Relaxed structures: Cu3Sn with In on 4 of 10 Sn sites

The cell and atoms relaxed within their starting symmetry. The learned potential PET-MAD chose the sites of any additives.

The crystal (Cu30In4Sn6), relaxed in r2SCAN:
{"group": "Cmcm", "cell": {"a": 5.447, "b": 47.795, "c": 4.285}, "sites": [["Cu", "4c", 0, 0.0303, 0.75], ["Cu", "4c", 0, 0.1294, 0.75], ["Cu", "4c", 0, 0.2293, 0.75], ["Cu", "4c", 0, 0.3302, 0.75], ["Cu", "4c", 0, 0.431, 0.75], ["Cu", "8g", 0.2369, 0.0155, 0.25], ["Cu", "8g", 0.2438, 0.4159, 0.25], ["Cu", "8g", 0.2461, 0.2151, 0.25], ["Cu", "8g", 0.2467, 0.3157, 0.25], ["Cu", "8g", 0.2483, 0.1152, 0.25], ["In", "4c", 0, 0.1651, 0.25], ["In", "4c", 0, 0.4664, 0.25], ["Sn", "4c", 0, 0.0658, 0.25], ["Sn", "4c", 0, 0.2657, 0.25], ["Sn", "4c", 0, 0.3654, 0.25]]}
